Relaxed structures: amorphous Ga81In10Zn9 oxide

A learned potential made each cell by melting and quenching, and DFT then relaxed it at 0 K.

A cell of the glass, with its volume free (Ga34In4O61Zn4), relaxed in r2SCAN+rVV10:
103
Lattice="10.8424 0 0 0 10.8424 0 0 0 10.8424" pbc="T T T"
Zn 1.004 2.859 0.196
O 9.019 0.313 0.341
O 9.934 2.993 0.634
O 7.662 4.31 0.713
Ga 7.659 6.208 0.8
O 6.631 10.097 0.928
O 5.88 6.613 1.047
O 2.649 2.239 1.106
O 6.086 1.757 1.193
Ga 4.415 2.691 1.184
Ga 2.025 6.147 1.17
O 9.851 8.573 1.424
Ga 8.332 9.662 1.497
O 0.872 4.764 1.678
Ga 2.915 9.367 1.67
Ga 9.614 1.462 1.774
Ga 9.901 4.378 1.883
O 9.063 6.038 2.015
O 2.006 7.779 2.101
Ga 6.993 3.298 2.197
O 5.278 3.973 2.209
Ga 5.606 0.118 2.285
Ga 5.775 7.821 2.473
O 4.639 9.252 2.463
O 0.361 1.332 2.605
O 7.544 8.297 2.643
O 2.962 5.39 2.726
Ga 2.224 1.439 2.774
O 4.214 1.346 2.939
O 8.405 2.355 2.87
O 2.148 10.381 2.983
O 9.068 10.646 2.961
Ga 9.266 7.587 3.081
Ga 1.361 4.549 3.527
Ga 4.528 5.012 3.484
Zn 0.211 10.38 3.533
O 10.315 4.084 3.703
O 7.343 4.272 3.949
O 5.555 6.54 3.857
Ga 1.482 7.788 3.89
O 6.421 0.401 3.971
O 10.615 8.472 3.977
O 2.094 2.924 4.061
Ga 8.151 0.16 4.491
Ga 8.879 3.414 4.652
O 1.287 6.069 4.671
Ga 7.088 5.907 4.759
O 8.542 7.008 4.779
In 5.018 1.692 4.874
O 4.518 3.864 4.985
O 0.744 0.05 5.417
O 2.296 8.431 5.428
O 8.888 1.641 5.522
O 3.343 0.958 5.944
O 8.383 9.898 5.974
In 2.376 2.794 6.087
Ga 2.399 10.174 6.133
Ga 9.052 8.149 6.179
O 8.958 4.451 6.299
Ga 10.508 1.039 6.442
O 6.426 5.487 6.433
Ga 1.653 6.754 6.396
Ga 4.711 4.898 6.553
O 3.631 6.376 6.609
O 5.917 1.288 6.736
O 0.463 2.662 6.849
O 10.791 7.869 6.773
O 4.074 9.53 7.133
Ga 10.414 4.191 7.428
In 7.737 0.715 7.508
O 3.734 3.616 7.466
O 1.022 5.322 7.473
O 8.099 7.381 7.585
Ga 7.875 5.526 7.689
Ga 4.908 0.166 7.847
Ga 3.947 7.816 7.796
O 1.634 10.313 7.942
O 9.714 0.536 8.03
Ga 0.707 8.741 8.175
O 2.116 7.507 8.299
O 6.487 10.284 8.739
O 9.297 4.594 8.852
Zn 6.978 8.296 8.942
O 3.744 1.143 9.001
O 5.257 7.378 8.953
O 6.747 4.931 9.081
Ga 3.408 3.007 9.178
Ga 1.635 5.701 9.243
O 7.59 1.987 9.251
O 1.754 3.774 9.495
Ga 2.355 0.047 9.635
O 10.429 9.145 9.553
Ga 10.199 0.163 9.773
Ga 7.971 3.661 9.812
O 0.897 0.999 10.197
In 5.075 5.668 10.18
O 8.203 7.387 10.347
O 4.647 3.587 10.371
Zn 6.9 0.688 10.486
O 3.057 6.024 10.488
O 0.519 6.492 10.529
Ga 10.02 7.704 10.669
O 3.025 9.652 10.743

A cell of the glass, with its volume free (Ga34In4O61Zn4), relaxed in r2SCAN+rVV10:
103
Lattice="10.8777 0 0 0 10.8777 0 0 0 10.8777" pbc="T T T"
Ga 8.717 2.02 0
O 4.625 1.168 0.308
Ga 8.257 9.784 0.486
O 5.531 6.084 0.573
O 7.713 8.01 0.623
O 7.584 0.606 0.713
Ga 5.628 7.913 0.909
Ga 6.888 4.694 1.042
Ga 2.232 8.909 1.026
O 1.942 2.31 1.147
Ga 0.553 5.227 1.264
O 10.192 6.66 1.286
O 10.008 9.802 1.302
O 8.217 3.138 1.41
O 5.54 3.534 1.545
In 4.004 4.925 1.539
O 3.86 8.316 1.604
O 2.07 10.644 1.583
In 0.351 0.896 1.735
Ga 3.323 1.124 1.697
In 6.276 1.606 1.996
O 2.17 5.722 1.964
Ga 10.378 8.254 2.302
O 1.292 8.18 2.444
O 7.706 5.516 2.487
O 6.212 8.617 2.557
O 4.73 0.24 2.686
O 10.8 4.272 2.77
Ga 8.933 4.242 3.023
Zn 7.522 7.329 3.117
Ga 4.66 9.351 3.202
Ga 2.592 7.035 3.344
O 4.257 5.978 3.444
O 0.061 1.403 3.712
O 3.009 1.77 3.662
O 9.216 8.097 3.691
O 8.273 0.011 3.954
O 5.836 2.112 4.024
O 8.383 2.908 4.182
O 3.299 8.587 4.213
Ga 0.363 5.003 4.471
Ga 9.265 1.368 4.556
Ga 4.451 1.1 4.686
Ga 1.536 1.996 4.677
O 9.426 5.214 4.714
O 1.335 6.535 4.69
Ga 5.37 6.152 4.884
Ga 8.775 9.426 4.927
O 6.939 7.23 5.026
Ga 6.796 3.094 5.162
O 4.994 10.217 5.153
O 1.213 3.646 5.446
O 6.475 4.821 5.514
O 10.596 9.611 5.485
Ga 8.143 5.998 5.785
Zn 0.432 7.835 5.823
Ga 3.925 8.79 5.971
O 4.268 6.915 6.139
O 1.777 0.872 6.184
O 9.849 1.507 6.359
O 4.413 1.738 6.491
Ga 0.137 0.092 6.631
O 9.546 7.14 6.637
O 7.904 9.654 6.557
O 7.357 2.365 6.756
Zn 6.179 10.497 6.825
O 2.255 8.393 7.027
Ga 1.465 3.96 7.326
Ga 2.849 6.478 7.26
O 3.26 4.58 7.375
O 8.361 4.942 7.444
O 1.078 5.908 7.416
Ga 9.073 2.861 7.496
O 4.878 9.181 7.532
Ga 3.013 1.328 7.574
O 10.546 3.879 7.871
Ga 10.162 5.759 7.955
In 8.589 8.452 8.09
O 0.402 10.236 8.248
Ga 6.458 2.329 8.383
O 6.869 7.115 8.467
O 5.96 0.622 8.591
O 1.98 2.547 8.568
Ga 2.016 9.392 8.595
Ga 5.234 7.899 8.744
O 5.813 4.047 8.822
Ga 7.175 5.322 8.794
O 3.887 6.647 8.909
O 3.174 10.839 8.856
Ga 4.091 4.757 9.019
O 8.197 2.509 9.171
O 9.712 7.004 9.253
O 8.792 9.826 9.6
Ga 4.807 10.814 9.858
Zn 10.648 10.256 10.081
O 1.445 8.874 10.257
O 5.341 9.037 10.251
Ga 1.746 3.135 10.379
O 3.317 4.172 10.523
O 7.959 5.185 10.454
O 0.395 4.356 10.579
O 10.399 1.287 10.776
Ga 8.907 6.724 10.867

A cell of the glass, with its volume free (Ga33In5O60Zn3), relaxed in r2SCAN+rVV10:
101
Lattice="10.57 0 0 0 10.57 0 0 0 10.57" pbc="T T T"
O 1.849 5.28 0.207
Ga 3.759 5.524 0.223
O 1.008 8.274 0.342
O 6.962 3.53 0.479
In 7.381 0.309 0.559
Ga 0.048 1.949 0.737
In 9.595 7.817 0.74
Ga 3.278 2.469 0.787
Ga 6.589 7.125 0.842
O 8.206 6.255 0.874
O 9.829 3.794 1.008
O 5.443 5.654 1.148
O 3.56 7.219 1.168
O 3.532 0.557 1.483
O 8.854 1.504 1.546
O 1.628 2.807 1.601
O 8.502 9.364 1.563
O 0.542 0.375 1.759
Ga 1.07 4.645 1.826
Ga 1.867 7.491 1.754
Ga 6.039 4.098 2.037
O 4.571 2.904 2.193
O 0.313 6.506 2.172
O 5.922 7.937 2.366
O 6.333 0.403 2.493
Ga 2.163 10.509 2.627
Ga 9.471 0.025 2.711
Ga 9.025 3.113 2.656
Ga 4.509 6.633 2.749
O 2.779 5.285 2.779
O 1.912 8.756 3.055
O 7.472 3.838 3.202
Ga 4.977 1.45 3.255
O 10.529 4.197 3.397
Ga 5.712 9.423 3.41
O 5.457 5.203 3.674
Ga 10.34 5.978 3.913
O 9.581 1.773 3.99
Zn 0.914 2.498 3.957
O 4.206 10.458 3.993
O 8.588 6.376 4.082
O 9.599 9.526 4.191
O 1.831 0.814 4.274
O 4.115 7.551 4.343
In 3.646 4.315 4.456
Ga 7.187 5.14 4.665
O 4.787 2.532 4.823
Zn 2.277 7.943 4.8
O 6.598 9.238 4.966
O 1.872 3.615 5.181
O 0.91 6.588 5.222
In 8.293 8.078 5.342
In 0.338 10.311 5.647
Ga 3.204 0.282 5.679
Zn 8.586 2.075 5.664
O 6.721 6.556 5.825
Ga 4.984 7.003 5.878
O 7.444 3.811 5.98
O 2.176 9.363 6.077
O 4.014 5.436 6.245
O 7.073 1.085 6.415
Ga 5.659 2.228 6.443
O 10.011 8.629 6.614
Ga 6.162 9.947 6.65
O 4.635 0.546 6.822
Ga 1.154 3.176 6.77
O 1.8 1.405 6.884
Ga 0.147 6.966 6.879
O 9.594 0.614 7.03
O 9.881 3.224 6.961
O 9.028 6.244 6.954
O 4.917 8.362 7.134
O 7.562 8.874 7.432
Ga 8.402 4.509 7.529
O 5.119 3.267 7.886
Ga 3.874 4.655 7.909
O 2.057 4.15 8.081
Ga 9.287 9.604 8.203
O 1.343 6.887 8.296
Ga 9.15 1.809 8.431
Ga 7.805 7.21 8.391
Ga 1.486 0.97 8.648
O 7.796 3.011 8.719
O 0.716 9.89 8.659
O 7.268 5.507 8.833
Ga 4.758 7.862 8.875
O 4.068 6.146 9.042
O 9.788 4.908 9.14
Ga 0.978 5.209 9.176
Ga 1.668 8.476 9.234
O 9.244 8.006 9.265
O 8.543 0.301 9.411
O 0.181 2.036 9.463
O 3.477 9.075 9.512
Ga 5.959 2.921 9.561
O 2.875 1.404 9.734
O 6.322 8.044 9.837
O 5.67 1.023 10.082
Ga 4.054 0.101 10.261
O 4.175 3.723 10.272
Ga 8.401 4.642 10.381

A cell of the glass, with its volume free (Ga34In4O61Zn4), relaxed in r2SCAN+rVV10:
103
Lattice="10.7915 0 0 0 10.7915 0 0 0 10.7915" pbc="T T T"
O 8.107 6.742 0.009
Ga 3.741 7.806 0.045
O 5.995 1.286 0.301
O 0.231 6.073 0.492
O 8.706 1.058 0.563
O 3.438 1.584 0.714
O 4.223 9.396 0.881
O 3.317 6.303 1.099
O 10.199 9.089 1.141
Ga 8.533 10.02 1.092
Ga 1.826 2.296 1.238
O 4.782 4.172 1.226
Ga 5.02 2.366 1.463
Ga 1.629 5.731 1.603
Ga 7.617 7.183 1.74
O 7.042 8.929 1.71
O 9.072 4.059 1.811
Ga 8.78 2.103 2.068
O 1.433 3.949 2.169
O 6.635 5.76 2.337
O 6.998 2.583 2.511
O 1.43 7.461 2.492
Ga 5.187 9.337 2.488
In 4.57 5.683 2.726
Ga 10.486 8.11 2.651
O 1.527 1.07 2.765
O 8.994 0.032 2.863
Ga 7.56 4.314 2.964
O 8.991 7.158 2.994
O 4.29 2.187 3.217
O 10.018 2.262 3.406
O 4.946 7.681 3.425
O 5.982 10.713 3.413
Ga 0.1 3.871 3.506
Ga 10.726 0.481 3.603
O 3.421 9.861 3.603
Ga 3.121 0.848 3.764
Ga 2.145 8.586 3.812
O 3.087 4.985 4.001
O 0.342 9.267 4.03
O 0.03 5.66 4.053
Ga 7.643 10.521 4.15
Zn 6.103 1.951 4.217
O 5.669 3.962 4.489
O 8.3 4.579 4.634
Ga 9.104 6.315 4.694
Ga 3.839 3.493 4.803
O 8.448 9.156 5.041
O 0.934 3.499 5.194
O 2.695 7.536 5.184
O 7.458 1.169 5.295
Ga 4.569 7.628 5.255
O 3.309 1.682 5.446
In 1.605 5.621 5.435
O 7.371 6.773 5.381
O 10.755 0.492 5.46
Ga 6.582 5.106 5.683
Ga 10.287 9.341 5.929
O 4.969 6.059 6.123
O 9.987 7.265 6.133
Ga 0.328 2.137 6.216
O 5.549 8.965 6.194
Ga 7.351 8.364 6.342
O 3.469 3.944 6.622
Zn 8.172 0.921 7.017
O 1.109 9.148 6.953
O 6.934 4.162 7.227
Ga 3.214 2.206 7.288
O 9.005 9.971 7.292
O 9.726 2.343 7.412
Ga 3.756 5.667 7.537
O 1.801 5.963 7.471
O 1.451 1.834 7.715
Ga 4.609 9.16 7.82
Ga 9.38 6.871 7.863
O 3.686 7.588 7.874
O 7.645 7.602 8.033
Ga 8.511 3.615 8.071
Ga 1.769 7.766 8.061
Zn 1.532 10.632 8.096
O 7.266 1.904 8.423
O 3.394 10.441 8.365
O 4.532 1.969 8.5
Ga 5.755 3.324 8.455
O 9.429 5.193 8.489
O 4.571 4.795 8.933
O 10.473 7.974 8.886
Ga 9.601 9.665 8.99
O 5.722 9.436 9.223
Ga 10.719 2.015 9.279
O 0.054 0.16 9.354
O 9.163 3.045 9.814
Ga 6.956 8.074 9.769
O 2.151 8.109 9.917
In 4.452 0.256 10.113
O 6.74 3.871 10.065
O 8.192 9.496 10.114
Ga 7.501 2.024 10.265
O 5.467 7.011 10.498
O 0.891 2.76 10.585
Ga 5.412 5.133 10.559
In 9.375 4.989 10.696
Zn 0.406 7.923 10.729

A cell of the glass, with its volume free (Ga34In4O61Zn4), relaxed in r2SCAN+rVV10:
103
Lattice="10.7289 0 0 0 10.7289 0 0 0 10.7289" pbc="T T T"
Ga 8.925 8.771 0.057
O 9.737 10.462 0.117
Ga 6.733 6.33 0.178
Ga 1.718 4.482 0.317
O 7.141 8.14 0.291
Ga 0.856 7.178 0.353
Ga 0.79 10.413 0.521
O 0.625 2.732 0.747
In 3.767 7.481 0.814
O 5.751 2.337 0.875
O 1.583 8.774 0.855
O 5.207 5.748 1.038
Ga 9.335 5.136 1.231
O 4.671 9.445 1.203
Ga 4.734 3.947 1.264
O 0.345 5.604 1.286
O 3.242 1.477 1.715
O 9.388 8.491 1.982
O 9.008 3.559 2.071
O 0.424 0.412 2.234
Ga 10.139 2.06 2.184
O 2.913 4.219 2.252
O 7.979 5.994 2.251
Ga 4.104 10.702 2.332
Ga 6.627 1.773 2.419
O 3.018 7.183 2.724
O 8.386 1.27 2.814
Ga 2.378 2.542 2.943
O 5.741 3.523 2.98
Ga 10.466 9.635 3.074
O 5.698 0.357 3.225
Ga 8.401 7.503 3.207
Ga 2.831 5.582 3.543
O 0.656 2.702 3.575
In 7.726 4.262 3.607
O 2.953 10.368 3.747
O 0.857 8.419 3.828
Ga 2.738 8.509 4.046
O 7.003 8.175 4.186
O 3.463 2.415 4.498
O 1.267 5.589 4.521
O 4.586 8.344 4.5
Ga 5.861 9.696 4.502
O 9.461 10.157 4.479
O 4.332 5.314 4.575
Ga 8.377 0.908 4.718
O 7.027 2.443 4.801
Ga 5.025 3.535 4.796
O 9.376 7.08 4.781
Ga 0.347 4.011 4.872
O 9.322 4.393 4.961
Ga 5.546 6.776 4.963
O 6.963 5.555 5.075
Ga 3.185 0.748 5.278
Ga 0.468 7.207 5.298
Zn 8.638 8.851 5.71
O 7.206 10.335 5.709
O 2.209 7.982 5.835
O 4.682 0 5.964
Ga 8.597 5.72 6.11
O 1.647 0.447 6.217
O 9.077 1.754 6.203
O 1.008 3.474 6.501
Ga 7.437 2.786 6.618
O 5.475 3.442 6.583
O 10.439 8.792 6.712
Zn 0.195 1.704 6.758
O 5.156 6.911 6.828
Ga 1.408 9.466 6.826
O 10.684 6.212 7.083
O 8.15 7.272 7.146
Ga 6.054 0.049 7.155
O 8.149 4.33 7.427
Zn 3.302 7.4 7.498
Ga 1.213 4.899 7.685
O 2.956 5.485 7.76
O 6.971 1.431 7.961
In 4.908 4.841 8.023
Ga 6.481 7.613 7.957
Ga 9.781 7.763 8.147
O 2.205 8.805 8.3
O 6.07 9.366 8.284
O 10.631 1.226 8.587
O 8.656 9.139 8.861
In 8.721 0.483 9.088
O 6.232 6.184 9.089
Ga 7.82 4.109 9.228
O 4.414 0.908 9.432
O 6.039 3.588 9.354
O 0.736 4.229 9.352
Zn 3.283 9.866 9.42
Ga 10.602 2.635 9.747
Ga 6.044 1.754 9.799
O 4.442 8.279 9.754
O 8.735 2.623 9.865
O 10.138 7.453 9.987
O 1.983 0.452 10.137
Ga 5.878 9.425 10.347
O 6.958 0.225 10.419
O 8.289 5.371 10.467
Ga 3.178 1.744 10.554
O 3.375 3.567 10.569
O 2.368 6.213 10.611

A cell of the glass, with its volume free (Ga34In4O61Zn4), relaxed in r2SCAN+rVV10:
103
Lattice="10.5671 0 0 0 10.5671 0 0 0 10.5671" pbc="T T T"
O 1.901 8.702 0.442
Ga 7.987 8.992 0.51
O 2.674 5.837 0.586
O 4.871 9.433 0.622
Zn 0.817 5.349 0.815
Ga 5.645 0.591 0.855
O 0.884 0.982 1
O 3.868 1.399 1.064
Ga 0.536 9.717 1.133
Ga 5.911 6.13 1.244
O 1.671 3.461 1.257
Ga 8.306 1.711 1.422
O 6.546 2.287 1.392
O 7.5 5.126 1.479
O 7.156 7.691 1.464
Zn 3.476 8.354 1.485
O 7.471 10.494 1.472
O 9.354 3.482 1.696
O 4.959 4.546 1.755
Ga 3.128 4.54 1.938
Ga 0.311 2.435 2.216
O 10.328 6.107 2.225
O 4.843 7.245 2.455
O 10.116 9.005 2.564
O 9.453 1.176 2.81
Ga 5.592 3.044 2.802
Ga 8.81 5.099 2.806
Ga 3.464 1.278 2.86
Ga 0.486 7.481 3.217
O 2.22 8.243 3.18
O 5.225 1.031 3.33
O 3.586 3.078 3.333
Ga 6.487 7.799 3.278
O 2.406 5.449 3.401
Ga 8.791 10.102 3.437
O 2.051 0.411 3.603
O 7.777 6.532 3.778
O 0.908 2.977 3.981
Zn 3.592 6.83 3.97
O 7.11 9.361 3.984
O 6.33 3.749 4.344
Ga 2.514 4.035 4.635
Ga 2.551 9.388 4.64
O 9.205 4.745 4.654
Ga 5.926 0.041 4.814
O 5.393 6.97 4.936
Ga 1.06 1.312 4.962
O 7.33 1.283 5.033
O 10.547 7.346 4.994
O 4.323 9.628 5.05
Ga 8.876 6.535 5.208
O 9.491 10.066 5.153
Ga 5.66 5.2 5.315
Ga 10.342 3.781 5.691
O 2.702 7.633 5.73
O 3.938 4.607 5.776
O 10.173 1.946 5.975
O 1.378 4.767 6.003
O 1.479 10.195 5.968
Ga 6.713 2.783 6.058
O 2.259 2.113 6.233
Ga 8.681 0.807 6.261
In 4.594 8.141 6.609
In 10.455 8.873 6.622
O 6.763 4.652 6.7
O 5.183 1.888 6.77
Ga 1.832 6.375 6.803
O 8.589 7.388 6.835
O 6.22 9.869 6.805
O 7.9 2.111 7.395
In 3.682 3.228 7.408
O 9.807 4.43 7.426
Ga 1.799 0.79 7.564
Ga 7.413 8.669 7.672
O 8.943 10.078 7.717
O 0.425 7.144 7.811
O 6.028 7.242 7.805
Ga 5.033 0.418 8.019
Ga 9.476 6.14 8.187
O 2.944 6.813 8.277
Ga 6.419 5.41 8.437
O 4.15 9.262 8.43
O 0.955 9.898 8.442
O 3.305 1.268 8.581
O 4.746 4.527 8.648
Ga 0.379 3.649 8.676
O 0.545 1.791 8.765
O 2.215 3.899 8.955
Ga 7.335 2.131 9.127
Zn 2.188 8.506 9.11
Ga 9.904 0.264 9.227
O 8.038 6.221 9.303
O 5.939 1.008 9.533
O 7.17 3.892 9.497
Ga 3.514 5.563 9.53
O 7.083 8.993 9.462
Ga 5.337 8.392 9.694
O 10.216 4.873 9.918
O 8.799 1.56 10.135
O 5.129 6.598 10.189
In 2.339 1.99 10.355
Ga 8.43 4.722 10.526
O 9.703 9.422 10.467
